Relaxed crystal structures

Fe2Sc4O9 (P-3c1), relaxed in r2SCAN+U:
{"group": "P-3c1", "cell": {"a": 5.244, "c": 14.108}, "sites": [["Sc", "4d", "1/3", "2/3", 0.0249], ["Sc", "4d", "1/3", "2/3", 0.3118], ["Fe", "4c", 0, 0, 0.1465], ["O", "6f", 0.2946, 0, 0.25], ["O", "12g", 0.0351, 0.3565, 0.9161]]}

Li3CrV4O8 (C2/m), relaxed in r2SCAN+U:
{"group": "C2/m", "cell": {"a": 10.193, "b": 5.965, "c": 5.911, "beta": 125.5}, "sites": [["Li", "2a", 0, 0, 0], ["Li", "4f", 0.25, 0.25, 0.5], ["Cr", "2d", 0, 0.5, 0.5], ["V", "2b", 0, 0.5, 0], ["V", "2c", 0, 0, 0.5], ["V", "4e", 0.25, 0.25, 0], ["O", "4i", 0.25, 0, 0.7617], ["O", "4i", 0.259, 0, 0.2527], ["O", "8j", 0.0043, 0.2594, 0.7439]]}
